Relaxed structures from a DFT study of these cases:
- MoOCl4 adsorbed on a full inhibitor layer of acetic acid (bound by AcOH → C2H3O* + O* + ½ H2; 3.9 per nm²) on bare Mo(110)
- the reaction MoOCl4 → MoOCl3* + Cl* at a full inhibitor layer of acetic acid (bound by AcOH → C2H3O* + O* + ½ H2; 3.9 per nm²) on bare Mo(110)
- MoOCl4 adsorbed on a full inhibitor layer of acetic acid (bound by AcOH → C2H3O* + O* + ½ H2; 3.9 per nm²), less one molecule per cell, on bare Mo(110)
- the reaction MoOCl4 → MoOCl3* + Cl* at a full inhibitor layer of acetic acid (bound by AcOH → C2H3O* + O* + ½ H2; 3.9 per nm²), less one molecule per cell, on bare Mo(110)

They can include metastable forms and reference structures, such as a clean host or a free molecule. Learned potentials proposed many of the starting structures, and made any amorphous part.

A slab (C10Cl4H15Mo89O11), relaxed in r2SCAN+rVV10 with the first 44 atoms held:
129
Lattice="12.9631 0 0 -6.1003 11.8623 0 0 0 25" pbc="T T F"
Mo 6.482 0 6
Mo 9.15 0.539 6
Mo 11.819 1.078 6
Mo 1.525 1.618 6
Mo 4.194 2.157 6
Mo 6.863 2.696 6
Mo 9.532 3.235 6
Mo -0.762 3.774 6
Mo 1.906 4.314 6
Mo 4.575 4.853 6
Mo 7.244 5.392 6
Mo -3.05 5.931 6
Mo -0.381 6.47 6
Mo 2.288 7.01 6
Mo 4.957 7.549 6
Mo 7.625 8.088 6
Mo -2.669 8.627 6
Mo 0 9.166 6
Mo 2.669 9.706 6
Mo 5.338 10.245 6
Mo -4.957 10.784 6
Mo -2.288 11.323 6
Mo 0 0 8.223
Mo 2.669 0.539 8.223
Mo 5.338 1.078 8.223
Mo 8.007 1.618 8.223
Mo 10.676 2.157 8.223
Mo 0.381 2.696 8.223
Mo 3.05 3.235 8.223
Mo 5.719 3.774 8.223
Mo 8.388 4.314 8.223
Mo -1.906 4.853 8.223
Mo 0.763 5.392 8.223
Mo 3.431 5.931 8.223
Mo 6.1 6.47 8.223
Mo 8.769 7.01 8.223
Mo -1.525 7.549 8.223
Mo 1.144 8.088 8.223
Mo 3.813 8.627 8.223
Mo 6.482 9.166 8.223
Mo -3.813 9.706 8.223
Mo -1.144 10.245 8.223
Mo 1.525 10.784 8.223
Mo 4.194 11.323 8.223
Mo 1.539 1.626 10.45
Mo -0.767 3.749 10.446
Mo 1.891 4.328 10.424
Mo 4.598 4.852 10.438
Mo 9.893 5.921 10.431
Mo -0.383 6.48 10.45
Mo 2.324 7.018 10.45
Mo 0.032 9.155 10.38
Mo 0.39 11.842 10.408
Mo 9.141 0.554 10.489
Mo 11.83 1.069 10.475
Mo 4.184 2.17 10.462
Mo 6.85 2.716 10.455
Mo 9.512 3.243 10.508
Mo 7.267 5.41 10.464
Mo 4.992 7.536 10.49
Mo 7.625 8.1 10.465
Mo -2.651 8.633 10.482
Mo 2.67 9.714 10.47
Mo 5.326 10.254 10.473
Mo -4.916 10.784 10.476
Mo -2.275 11.34 10.49
Mo 0.759 5.42 12.533
Mo 0.018 0.129 12.575
Mo 5.394 1.105 12.647
Mo 3.074 3.274 12.588
Mo 5.738 3.821 12.625
Mo -1.845 4.91 12.629
Mo -1.52 7.603 12.578
Mo 3.862 8.675 12.647
Mo -1.125 10.272 12.629
Mo 1.498 10.722 12.62
Mo 7.956 1.56 12.686
Mo 10.673 2.191 12.686
Mo 0.273 2.793 12.705
Mo 8.417 4.251 12.684
Mo 3.378 5.921 12.665
Mo 5.994 6.475 12.694
Mo 8.813 7.076 12.722
Mo 1.101 8.069 12.678
Mo 6.607 9.258 12.73
Mo -3.885 9.816 12.733
Mo 2.677 0.641 12.76
Mo 4.236 11.278 12.764
O 8.707 0.048 13.81
O 1.813 6.5 13.819
O 9.094 2.739 13.874
O -0.283 4.368 13.877
O 4.437 7.121 13.958
O 4.997 9.699 14.004
C 4.618 2.418 14.126
C -2.444 6.419 14.147
O 7.226 7.61 14.083
O 11.5 0.586 14.163
O 9.473 5.499 14.165
C -0.499 1.563 14.251
O 3.266 2.113 14.31
C 8.215 8.588 14.283
C -2.038 11.1 14.31
O -3.409 11.136 14.36
Cl 1.269 9.372 14.789
H 5.983 3.955 14.91
C 5.215 3.219 15.254
Mo 3.724 8.632 15.361
C -1.839 6.661 15.497
H -1.211 7.557 15.495
H -0.37 11.603 15.605
C -0.05 1.798 15.657
H 0.801 2.478 15.69
C -4.388 8.77 15.723
C -1.445 11.433 15.652
H 4.449 3.786 15.789
H -1.195 5.812 15.75
H -3.346 9.071 15.814
H 5.766 2.572 15.946
H 4.153 0.448 16.072
H 0.229 0.846 16.121
H -0.873 2.231 16.235
H 7.952 9.546 16.171
H -2.607 6.762 16.265
H 8.401 7.845 16.274
H -1.628 10.595 16.335
Cl 2.547 7.136 16.628
Cl 5.61 8.025 16.556
Cl 3.582 10.551 16.596

A slab (C10Cl4H15Mo89O11), relaxed in r2SCAN+rVV10 with the first 44 atoms held:
129
Lattice="12.9631 0 0 -6.1003 11.8623 0 0 0 25" pbc="T T F"
Mo 6.482 0 6
Mo 9.15 0.539 6
Mo 11.819 1.078 6
Mo 1.525 1.618 6
Mo 4.194 2.157 6
Mo 6.863 2.696 6
Mo 9.532 3.235 6
Mo -0.762 3.774 6
Mo 1.906 4.314 6
Mo 4.575 4.853 6
Mo 7.244 5.392 6
Mo -3.05 5.931 6
Mo -0.381 6.47 6
Mo 2.288 7.01 6
Mo 4.957 7.549 6
Mo 7.625 8.088 6
Mo -2.669 8.627 6
Mo 0 9.166 6
Mo 2.669 9.706 6
Mo 5.338 10.245 6
Mo -4.957 10.784 6
Mo -2.288 11.323 6
Mo 0 0 8.223
Mo 2.669 0.539 8.223
Mo 5.338 1.078 8.223
Mo 8.007 1.618 8.223
Mo 10.676 2.157 8.223
Mo 0.381 2.696 8.223
Mo 3.05 3.235 8.223
Mo 5.719 3.774 8.223
Mo 8.388 4.314 8.223
Mo -1.906 4.853 8.223
Mo 0.763 5.392 8.223
Mo 3.431 5.931 8.223
Mo 6.1 6.47 8.223
Mo 8.769 7.01 8.223
Mo -1.525 7.549 8.223
Mo 1.144 8.088 8.223
Mo 3.813 8.627 8.223
Mo 6.482 9.166 8.223
Mo -3.813 9.706 8.223
Mo -1.144 10.245 8.223
Mo 1.525 10.784 8.223
Mo 4.194 11.323 8.223
Mo 1.54 1.63 10.444
Mo 1.89 4.326 10.412
Mo 4.602 4.837 10.414
Mo 9.901 5.934 10.44
Mo 2.325 7.016 10.432
Mo 0.022 9.158 10.386
Mo 5.326 10.257 10.442
Mo 0.383 11.812 10.429
Mo 9.139 0.557 10.491
Mo 11.822 1.078 10.471
Mo 4.183 2.157 10.453
Mo 6.855 2.708 10.454
Mo 9.513 3.257 10.504
Mo -0.754 3.766 10.455
Mo 7.261 5.408 10.465
Mo -0.38 6.481 10.465
Mo 4.988 7.553 10.501
Mo 7.624 8.101 10.475
Mo -2.649 8.649 10.493
Mo 2.684 9.702 10.48
Mo -4.94 10.781 10.476
Mo -2.303 11.332 10.483
Mo 0.008 0.139 12.582
Mo 5.383 1.065 12.629
Mo 3.076 3.275 12.595
Mo 5.733 3.78 12.619
Mo 0.792 5.438 12.57
Mo 3.398 5.869 12.58
Mo -1.535 7.571 12.615
Mo 1.146 8.064 12.647
Mo 1.51 10.737 12.59
Mo 2.651 0.623 12.73
Mo 7.944 1.557 12.687
Mo 10.673 2.236 12.701
Mo 0.301 2.805 12.676
Mo 8.429 4.249 12.681
Mo -1.823 4.907 12.661
Mo 6.054 6.451 12.653
Mo 8.852 7.008 12.695
Mo 3.885 8.652 12.656
Mo 6.483 9.329 12.706
Mo -3.919 9.764 12.719
Mo -1.13 10.225 12.727
Mo 4.234 11.264 12.71
O 8.689 0.024 13.804
O 9.073 2.74 13.873
O -0.252 4.37 13.889
O 1.893 6.55 13.954
O 4.399 6.98 13.951
O 7.196 7.524 14.048
O 11.325 0.756 14.115
C 4.623 2.372 14.101
C -0.503 1.553 14.209
O 9.513 5.446 14.201
C -2.458 6.418 14.195
C 8.075 8.59 14.241
O 3.265 2.09 14.285
O -3.51 11.121 14.335
C -2.14 11.129 14.323
Cl 0.562 9.549 14.591
Cl 4.901 9.723 14.681
H 5.956 3.945 14.871
C 5.276 3.123 15.224
C -0.076 1.793 15.62
C -1.906 6.7 15.559
Mo 3.183 6.768 15.568
H -1.283 7.598 15.558
H 0.841 2.381 15.653
C 8.3 8.802 15.711
C -1.621 11.509 15.684
H -0.563 11.763 15.682
H 5.932 2.477 15.814
H 4.533 3.604 15.864
H -1.277 5.858 15.869
H -3.682 9.223 15.912
H 3.895 0.483 16.076
H 0.097 0.836 16.125
H 7.55 9.495 16.104
H -0.859 2.334 16.162
H 8.178 7.853 16.239
H -2.71 6.827 16.287
Cl 2.099 4.909 16.402
O 2.631 8.114 16.368
H -1.765 10.661 16.365
Cl 5.131 6.249 16.729

A slab (C10Cl4H15Mo89O11, net moment 2.1 μB), relaxed in r2SCAN+rVV10 with the first 44 atoms held:
129
Lattice="12.9631 0 0 -6.1003 11.8623 0 0 0 25" pbc="T T F"
Mo 6.482 0 6
Mo 9.15 0.539 6
Mo 11.819 1.078 6
Mo 1.525 1.618 6
Mo 4.194 2.157 6
Mo 6.863 2.696 6
Mo 9.532 3.235 6
Mo -0.762 3.774 6
Mo 1.906 4.314 6
Mo 4.575 4.853 6
Mo 7.244 5.392 6
Mo -3.05 5.931 6
Mo -0.381 6.47 6
Mo 2.288 7.01 6
Mo 4.957 7.549 6
Mo 7.625 8.088 6
Mo -2.669 8.627 6
Mo 0 9.166 6
Mo 2.669 9.706 6
Mo 5.338 10.245 6
Mo -4.957 10.784 6
Mo -2.288 11.323 6
Mo 0 0 8.223
Mo 2.669 0.539 8.223
Mo 5.338 1.078 8.223
Mo 8.007 1.618 8.223
Mo 10.676 2.157 8.223
Mo 0.381 2.696 8.223
Mo 3.05 3.235 8.223
Mo 5.719 3.774 8.223
Mo 8.388 4.314 8.223
Mo -1.906 4.853 8.223
Mo 0.763 5.392 8.223
Mo 3.431 5.931 8.223
Mo 6.1 6.47 8.223
Mo 8.769 7.01 8.223
Mo -1.525 7.549 8.223
Mo 1.144 8.088 8.223
Mo 3.813 8.627 8.223
Mo 6.482 9.166 8.223
Mo -3.813 9.706 8.223
Mo -1.144 10.245 8.223
Mo 1.525 10.784 8.223
Mo 4.194 11.323 8.223
Mo 1.54 1.625 10.449
Mo -0.767 3.749 10.448
Mo 1.891 4.327 10.422
Mo 4.595 4.853 10.436
Mo 9.893 5.921 10.433
Mo -0.384 6.478 10.447
Mo 2.315 7.015 10.446
Mo 0.03 9.157 10.378
Mo 0.389 11.844 10.406
Mo 9.143 0.555 10.486
Mo 11.832 1.07 10.475
Mo 4.186 2.173 10.462
Mo 6.85 2.714 10.455
Mo 9.51 3.244 10.509
Mo 7.26 5.412 10.471
Mo 4.988 7.543 10.501
Mo 7.626 8.102 10.471
Mo -2.649 8.634 10.486
Mo 2.669 9.715 10.468
Mo 5.334 10.257 10.465
Mo -4.915 10.783 10.48
Mo -2.274 11.342 10.488
Mo 0.765 5.422 12.533
Mo 0.021 0.129 12.577
Mo 5.398 1.098 12.644
Mo 3.068 3.27 12.589
Mo 5.739 3.817 12.638
Mo -1.85 4.917 12.628
Mo -1.505 7.609 12.578
Mo 3.889 8.654 12.593
Mo -1.12 10.271 12.631
Mo 1.503 10.718 12.617
Mo 7.965 1.554 12.688
Mo 10.681 2.186 12.691
Mo 0.28 2.797 12.707
Mo 8.427 4.244 12.687
Mo 3.383 5.914 12.665
Mo 6.011 6.466 12.696
Mo 8.813 7.081 12.731
Mo 1.097 8.077 12.677
Mo 6.598 9.258 12.742
Mo -3.888 9.822 12.736
Mo 2.679 0.647 12.763
Mo 4.248 11.263 12.751
O 8.723 0.037 13.803
O 1.82 6.516 13.809
O 9.1 2.733 13.877
O -0.283 4.37 13.872
O 4.424 7.115 13.944
O 4.945 9.697 14.001
O 11.488 0.604 14.145
C 4.636 2.411 14.121
C -2.44 6.429 14.149
O 7.217 7.62 14.092
O 9.483 5.502 14.166
C -0.494 1.564 14.252
O 3.284 2.122 14.316
C 8.214 8.593 14.287
C -2.034 11.091 14.311
O -3.405 11.147 14.362
H 5.966 4.033 14.821
Cl 1.427 9.348 14.783
C 5.254 3.248 15.209
C -1.835 6.675 15.497
H -1.204 7.57 15.491
Mo 3.876 8.535 15.539
H -0.347 11.527 15.603
C -0.067 1.796 15.664
H 0.787 2.471 15.708
C -4.383 8.778 15.724
C -1.427 11.405 15.652
H 4.495 3.789 15.78
H -1.192 5.826 15.755
H -3.355 9.122 15.81
H 5.884 2.646 15.87
H 4.211 0.442 16.069
H 0.197 0.843 16.134
H -0.897 2.235 16.228
H 7.926 9.522 16.186
H -2.602 6.782 16.265
H 8.448 7.844 16.271
H -1.646 10.58 16.34
Cl 2.583 7.04 16.729
Cl 5.736 7.783 16.672
Cl 3.698 10.433 16.828

A slab (C10Cl4H15Mo89O11, net moment 1 μB), relaxed in r2SCAN+rVV10 with the first 44 atoms held:
129
Lattice="12.9631 0 0 -6.1003 11.8623 0 0 0 25" pbc="T T F"
Mo 6.482 0 6
Mo 9.15 0.539 6
Mo 11.819 1.078 6
Mo 1.525 1.618 6
Mo 4.194 2.157 6
Mo 6.863 2.696 6
Mo 9.532 3.235 6
Mo -0.762 3.774 6
Mo 1.906 4.314 6
Mo 4.575 4.853 6
Mo 7.244 5.392 6
Mo -3.05 5.931 6
Mo -0.381 6.47 6
Mo 2.288 7.01 6
Mo 4.957 7.549 6
Mo 7.625 8.088 6
Mo -2.669 8.627 6
Mo 0 9.166 6
Mo 2.669 9.706 6
Mo 5.338 10.245 6
Mo -4.957 10.784 6
Mo -2.288 11.323 6
Mo 0 0 8.223
Mo 2.669 0.539 8.223
Mo 5.338 1.078 8.223
Mo 8.007 1.618 8.223
Mo 10.676 2.157 8.223
Mo 0.381 2.696 8.223
Mo 3.05 3.235 8.223
Mo 5.719 3.774 8.223
Mo 8.388 4.314 8.223
Mo -1.906 4.853 8.223
Mo 0.763 5.392 8.223
Mo 3.431 5.931 8.223
Mo 6.1 6.47 8.223
Mo 8.769 7.01 8.223
Mo -1.525 7.549 8.223
Mo 1.144 8.088 8.223
Mo 3.813 8.627 8.223
Mo 6.482 9.166 8.223
Mo -3.813 9.706 8.223
Mo -1.144 10.245 8.223
Mo 1.525 10.784 8.223
Mo 4.194 11.323 8.223
Mo 1.54 1.63 10.443
Mo 1.89 4.327 10.413
Mo 4.601 4.838 10.416
Mo 9.9 5.933 10.439
Mo 2.325 7.015 10.432
Mo 0.021 9.157 10.385
Mo 5.327 10.259 10.439
Mo 0.383 11.812 10.427
Mo 9.139 0.557 10.489
Mo 11.822 1.078 10.472
Mo 4.182 2.157 10.454
Mo 6.854 2.708 10.454
Mo 9.513 3.257 10.505
Mo -0.754 3.767 10.454
Mo 7.26 5.407 10.466
Mo -0.38 6.48 10.467
Mo 4.988 7.552 10.501
Mo 7.623 8.101 10.476
Mo -2.65 8.647 10.494
Mo 2.682 9.701 10.479
Mo -4.94 10.78 10.476
Mo -2.302 11.331 10.484
Mo 0.013 0.135 12.582
Mo 5.383 1.061 12.626
Mo 3.081 3.281 12.597
Mo 5.734 3.778 12.619
Mo 0.791 5.435 12.571
Mo 3.392 5.868 12.585
Mo -1.533 7.571 12.615
Mo 3.889 8.652 12.641
Mo 1.512 10.736 12.588
Mo 2.648 0.622 12.729
Mo 7.943 1.555 12.687
Mo 10.673 2.236 12.703
Mo 0.301 2.803 12.673
Mo 8.429 4.247 12.683
Mo -1.827 4.909 12.662
Mo 6.053 6.451 12.651
Mo 8.858 6.997 12.698
Mo 1.14 8.067 12.655
Mo 6.48 9.329 12.707
Mo -3.919 9.76 12.718
Mo -1.125 10.219 12.727
Mo 4.238 11.257 12.709
O 8.691 0.023 13.8
O 9.071 2.738 13.874
O -0.253 4.366 13.89
O 1.884 6.544 13.966
O 4.381 6.983 13.965
O 7.19 7.525 14.045
O 11.307 0.762 14.116
C 4.625 2.365 14.1
C -0.505 1.539 14.204
O 9.513 5.444 14.207
C -2.457 6.416 14.198
C 8.075 8.586 14.237
O 3.265 2.088 14.284
O -3.506 11.118 14.331
C -2.137 11.128 14.319
Cl 0.577 9.551 14.597
Cl 4.888 9.722 14.683
H 5.969 3.918 14.884
C 5.287 3.097 15.231
C -0.075 1.78 15.614
H 0.853 2.351 15.644
C -1.906 6.7 15.562
Mo 3.186 6.696 15.586
H -1.28 7.597 15.558
C 8.299 8.797 15.708
C -1.618 11.508 15.681
H -0.562 11.768 15.677
H 5.942 2.438 15.808
H 4.55 3.57 15.882
H -1.279 5.858 15.874
H -3.686 9.226 15.909
H 3.894 0.479 16.075
H 0.081 0.823 16.124
H 7.543 9.484 16.102
H -0.848 2.338 16.153
H 8.186 7.847 16.234
H -2.709 6.831 16.289
Cl 2.13 4.825 16.42
O 2.594 8.038 16.366
H -1.755 10.658 16.36
Cl 5.149 6.228 16.737

A slab (C10Cl4H15Mo89O11), relaxed in r2SCAN+rVV10 with the first 44 atoms held:
129
Lattice="12.9631 0 0 -6.1003 11.8623 0 0 0 25" pbc="T T F"
Mo 6.482 0 6
Mo 9.15 0.539 6
Mo 11.819 1.078 6
Mo 1.525 1.618 6
Mo 4.194 2.157 6
Mo 6.863 2.696 6
Mo 9.532 3.235 6
Mo -0.762 3.774 6
Mo 1.906 4.314 6
Mo 4.575 4.853 6
Mo 7.244 5.392 6
Mo -3.05 5.931 6
Mo -0.381 6.47 6
Mo 2.288 7.01 6
Mo 4.957 7.549 6
Mo 7.625 8.088 6
Mo -2.669 8.627 6
Mo 0 9.166 6
Mo 2.669 9.706 6
Mo 5.338 10.245 6
Mo -4.957 10.784 6
Mo -2.288 11.323 6
Mo 0 0 8.223
Mo 2.669 0.539 8.223
Mo 5.338 1.078 8.223
Mo 8.007 1.618 8.223
Mo 10.676 2.157 8.223
Mo 0.381 2.696 8.223
Mo 3.05 3.235 8.223
Mo 5.719 3.774 8.223
Mo 8.388 4.314 8.223
Mo -1.906 4.853 8.223
Mo 0.763 5.392 8.223
Mo 3.431 5.931 8.223
Mo 6.1 6.47 8.223
Mo 8.769 7.01 8.223
Mo -1.525 7.549 8.223
Mo 1.144 8.088 8.223
Mo 3.813 8.627 8.223
Mo 6.482 9.166 8.223
Mo -3.813 9.706 8.223
Mo -1.144 10.245 8.223
Mo 1.525 10.784 8.223
Mo 4.194 11.323 8.223
Mo 1.893 4.332 10.422
Mo 4.602 4.847 10.427
Mo 9.897 5.929 10.442
Mo 2.326 7.01 10.44
Mo 0.025 9.158 10.385
Mo 0.38 11.823 10.439
Mo 9.143 0.549 10.501
Mo 11.831 1.073 10.47
Mo 1.533 1.633 10.45
Mo 4.184 2.166 10.46
Mo 6.857 2.706 10.457
Mo 9.514 3.245 10.509
Mo -0.766 3.754 10.453
Mo 7.27 5.403 10.453
Mo -0.388 6.481 10.458
Mo 4.988 7.541 10.494
Mo 7.626 8.102 10.466
Mo -2.646 8.648 10.491
Mo 2.677 9.705 10.467
Mo 5.329 10.253 10.456
Mo -4.92 10.792 10.465
Mo -2.299 11.346 10.477
Mo 0.765 5.437 12.548
Mo -0.005 0.13 12.572
Mo 3.076 3.292 12.585
Mo 5.739 3.803 12.613
Mo -1.544 7.577 12.6
Mo 1.149 8.064 12.632
Mo 1.511 10.739 12.595
Mo 2.665 0.65 12.734
Mo 5.378 1.097 12.656
Mo 7.954 1.553 12.702
Mo 10.67 2.204 12.684
Mo 0.273 2.795 12.707
Mo 8.42 4.243 12.686
Mo -1.833 4.894 12.652
Mo 3.386 5.917 12.657
Mo 6.038 6.448 12.659
Mo 8.827 7.057 12.717
Mo 3.867 8.674 12.659
Mo 6.58 9.287 12.682
Mo -3.889 9.804 12.725
Mo -1.132 10.242 12.708
Mo 4.216 11.277 12.731
O 8.701 0.011 13.838
O 1.844 6.539 13.828
O 9.09 2.734 13.883
O -0.254 4.375 13.897
O 4.518 7.091 13.922
O 11.454 0.603 14.134
C 4.599 2.437 14.123
O 7.193 7.619 14.054
O 5.013 9.608 14.11
C -0.527 1.566 14.244
O 9.461 5.482 14.182
C -2.461 6.403 14.169
O 3.243 2.129 14.293
C 8.163 8.619 14.262
O -3.485 11.161 14.334
C -2.111 11.202 14.303
Cl 0.482 9.569 14.562
H 5.969 3.938 14.95
C 5.192 3.207 15.273
C -1.889 6.661 15.53
H -1.209 7.517 15.521
Mo 4.421 8.44 15.553
C -0.106 1.788 15.66
H 0.747 2.464 15.713
C 8.412 8.819 15.725
C -1.587 11.579 15.665
H -0.534 11.852 15.656
H 4.425 3.777 15.804
H -1.312 5.784 15.842
H -3.574 9.264 15.897
H 5.717 2.541 15.965
H 3.917 0.54 16.067
H 0.159 0.83 16.12
H 7.656 9.491 16.149
H -0.938 2.219 16.228
H -2.679 6.842 16.261
H 8.333 7.867 16.253
H -1.709 10.724 16.34
Cl 2.426 7.945 16.438
Cl 5.634 6.807 16.577
Cl 4.928 10.144 17.014

A slab (C10Cl4H15Mo89O11, net moment 2.4 μB), relaxed in r2SCAN+rVV10 with the first 44 atoms held:
129
Lattice="12.9631 0 0 -6.1003 11.8623 0 0 0 25" pbc="T T F"
Mo 6.482 0 6
Mo 9.15 0.539 6
Mo 11.819 1.078 6
Mo 1.525 1.618 6
Mo 4.194 2.157 6
Mo 6.863 2.696 6
Mo 9.532 3.235 6
Mo -0.762 3.774 6
Mo 1.906 4.314 6
Mo 4.575 4.853 6
Mo 7.244 5.392 6
Mo -3.05 5.931 6
Mo -0.381 6.47 6
Mo 2.288 7.01 6
Mo 4.957 7.549 6
Mo 7.625 8.088 6
Mo -2.669 8.627 6
Mo 0 9.166 6
Mo 2.669 9.706 6
Mo 5.338 10.245 6
Mo -4.957 10.784 6
Mo -2.288 11.323 6
Mo 0 0 8.223
Mo 2.669 0.539 8.223
Mo 5.338 1.078 8.223
Mo 8.007 1.618 8.223
Mo 10.676 2.157 8.223
Mo 0.381 2.696 8.223
Mo 3.05 3.235 8.223
Mo 5.719 3.774 8.223
Mo 8.388 4.314 8.223
Mo -1.906 4.853 8.223
Mo 0.763 5.392 8.223
Mo 3.431 5.931 8.223
Mo 6.1 6.47 8.223
Mo 8.769 7.01 8.223
Mo -1.525 7.549 8.223
Mo 1.144 8.088 8.223
Mo 3.813 8.627 8.223
Mo 6.482 9.166 8.223
Mo -3.813 9.706 8.223
Mo -1.144 10.245 8.223
Mo 1.525 10.784 8.223
Mo 4.194 11.323 8.223
Mo -0.757 3.744 10.446
Mo 1.894 4.325 10.426
Mo 4.612 4.859 10.448
Mo 9.908 5.914 10.413
Mo 2.316 6.999 10.429
Mo 0.021 9.16 10.379
Mo 0.377 11.827 10.431
Mo 9.14 0.554 10.486
Mo 11.831 1.066 10.473
Mo 1.536 1.623 10.453
Mo 4.187 2.17 10.465
Mo 6.857 2.712 10.463
Mo 9.518 3.243 10.509
Mo 7.269 5.411 10.475
Mo -0.384 6.472 10.452
Mo 4.983 7.554 10.518
Mo 7.623 8.101 10.479
Mo -2.65 8.638 10.484
Mo 2.668 9.714 10.459
Mo 5.331 10.256 10.457
Mo -4.914 10.783 10.464
Mo -2.3 11.344 10.479
Mo 0.769 5.438 12.546
Mo 0.001 0.102 12.567
Mo 5.385 1.096 12.649
Mo 3.065 3.285 12.588
Mo 5.735 3.82 12.633
Mo -1.836 4.879 12.629
Mo -1.55 7.595 12.6
Mo 1.136 8.07 12.619
Mo 3.843 8.672 12.598
Mo 1.49 10.743 12.588
Mo 2.671 0.631 12.746
Mo 7.955 1.556 12.693
Mo 10.669 2.184 12.679
Mo 0.269 2.782 12.71
Mo 8.413 4.286 12.711
Mo 3.384 5.921 12.674
Mo 8.877 7.003 12.718
Mo 6.617 9.231 12.71
Mo -3.923 9.773 12.705
Mo -1.155 10.246 12.711
Mo 4.195 11.291 12.747
Mo 6.069 6.459 12.757
O 8.686 0.013 13.834
O 1.832 6.554 13.826
O 9.089 2.737 13.868
O -0.257 4.362 13.878
O 4.455 7.13 13.912
O 4.91 9.728 13.957
O 11.486 0.58 14.149
C 4.604 2.413 14.116
C -0.511 1.551 14.249
O 9.537 5.439 14.195
C -2.403 6.381 14.176
O 3.247 2.109 14.29
O 6.745 7.864 14.325
C 8.114 8.254 14.268
O -3.547 11.11 14.333
C -2.178 11.143 14.317
Cl 0.479 9.558 14.551
H 5.945 3.965 14.908
C 5.207 3.195 15.249
C -1.761 6.562 15.519
H -1.103 7.434 15.538
Mo 4.99 8.341 15.614
C -4.327 8.579 15.633
H -3.258 8.777 15.597
C -0.055 1.767 15.654
H 0.794 2.45 15.691
H -1.148 5.682 15.735
C -1.661 11.522 15.679
H -0.604 11.782 15.678
H 4.445 3.737 15.814
H 5.791 2.55 15.914
H 3.85 0.492 16.072
H 0.223 0.807 16.102
H -4.832 9.45 16.056
H -0.877 2.189 16.242
H -2.515 6.666 16.3
H 8.442 7.732 16.3
Cl 2.85 8.597 16.411
H -1.803 10.672 16.356
Cl 5.54 6.435 16.798
Cl 5.835 10.014 16.97
